Relaxed crystal structures

Cd2GeSe4 (I-42m), relaxed in r2SCAN+rVV10:
{"group": "I-42m", "cell": {"a": 6.101, "c": 10.497}, "sites": [["Cd", "4d", 0, 0.5, 0.25], ["Ge", "2a", 0, 0, 0], ["Se", "8i", 0.2429, 0.2429, 0.1044]]}

Hg2GeSe4 (I-4), relaxed in r2SCAN+rVV10:
{"group": "I-4", "cell": {"a": 5.721, "c": 11.295}, "sites": [["Ge", "2a", 0, 0, 0], ["Hg", "2b", 0, 0, 0.5], ["Hg", "2c", 0, 0.5, 0.25], ["Se", "8g", 0.261, 0.1908, 0.132]]}

CuAlGeSe4 (I-4), relaxed in r2SCAN+rVV10:
{"group": "I-4", "cell": {"a": 5.488, "c": 10.667}, "sites": [["Ge", "2a", 0, 0, 0], ["Cu", "2b", 0, 0, 0.5], ["Al", "2c", 0, 0.5, 0.25], ["Se", "8g", 0.2615, 0.2336, 0.1321]]}

MgGe2As2S2 (P-3m1), relaxed in r2SCAN+rVV10:
{"group": "P-3m1", "cell": {"a": 3.806, "c": 12.493}, "sites": [["Mg", "1a", 0, 0, 0], ["S", "2d", "1/3", "2/3", 0.105], ["Ge", "2d", "1/3", "2/3", 0.2824], ["As", "2d", "2/3", "1/3", 0.3698]]}

MgGe2As2Se2 (P-3m1), relaxed in r2SCAN+rVV10:
{"group": "P-3m1", "cell": {"a": 3.879, "c": 12.818}, "sites": [["Mg", "1a", 0, 0, 0], ["Se", "2d", "1/3", "2/3", 0.1095], ["Ge", "2d", "1/3", "2/3", 0.2927], ["As", "2d", "2/3", "1/3", 0.3763]]}

MgGe2As2S2 (R-3m), relaxed in r2SCAN+rVV10:
{"group": "R-3m", "cell": {"a": 3.805, "c": 37.511}, "sites": [["Mg", "3a", 0, 0, 0], ["S", "6c", 0, 0, 0.2984], ["Ge", "6c", 0, 0, 0.2392], ["As", "6c", 0, 0, 0.1233]]}

CaGe2As2S2 (P-3m1), relaxed in r2SCAN+rVV10:
{"group": "P-3m1", "cell": {"a": 3.897, "c": 12.852}, "sites": [["Ca", "1a", 0, 0, 0], ["S", "2d", "1/3", "2/3", 0.1212], ["Ge", "2d", "1/3", "2/3", 0.2931], ["As", "2d", "2/3", "1/3", 0.3759]]}

ZnGe2As2S2 (P-3m1), relaxed in r2SCAN+rVV10:
{"group": "P-3m1", "cell": {"a": 3.771, "c": 12.401}, "sites": [["Zn", "1a", 0, 0, 0], ["S", "2d", "1/3", "2/3", 0.1007], ["Ge", "2d", "1/3", "2/3", 0.2799], ["As", "2d", "2/3", "1/3", 0.3689]]}

ScGe2As3S (P3m1), relaxed in r2SCAN+rVV10:
{"group": "P3m1", "cell": {"a": 3.839, "c": 12.733}, "sites": [["Sc", "1a", 0, 0, 0], ["S", "1b", "1/3", "2/3", 0.1137], ["Ge", "1b", "1/3", "2/3", 0.2907], ["As", "1c", "2/3", "1/3", 0.375], ["As", "1c", "2/3", "1/3", 0.8886], ["Ge", "1c", "2/3", "1/3", 0.7035], ["As", "1b", "1/3", "2/3", 0.6179]]}

Tl2Ge2Se3 (R-3m), relaxed in r2SCAN:
{"group": "R-3m", "cell": {"a": 4.078, "c": 38.919}, "sites": [["Se", "3a", 0, 0, 0], ["Ge", "6c", 0, 0, 0.2932], ["Se", "6c", 0, 0, 0.4135], ["Tl", "6c", 0, 0, 0.128]]}

MgGe2Sb2S2 (P-3m1), relaxed in r2SCAN+rVV10:
{"group": "P-3m1", "cell": {"a": 4.02, "c": 12.913}, "sites": [["Mg", "1a", 0, 0, 0], ["S", "2d", "1/3", "2/3", 0.0964], ["Ge", "2d", "1/3", "2/3", 0.2688], ["Sb", "2d", "2/3", "1/3", 0.3646]]}

MgGe2As2S2 (R-3m), relaxed in r2SCAN+rVV10:
{"group": "R-3m", "cell": {"a": 3.813, "c": 36.89}, "sites": [["Mg", "3a", 0, 0, 0], ["S", "6c", 0, 0, 0.3688], ["Ge", "6c", 0, 0, 0.429], ["As", "6c", 0, 0, 0.2082]]}
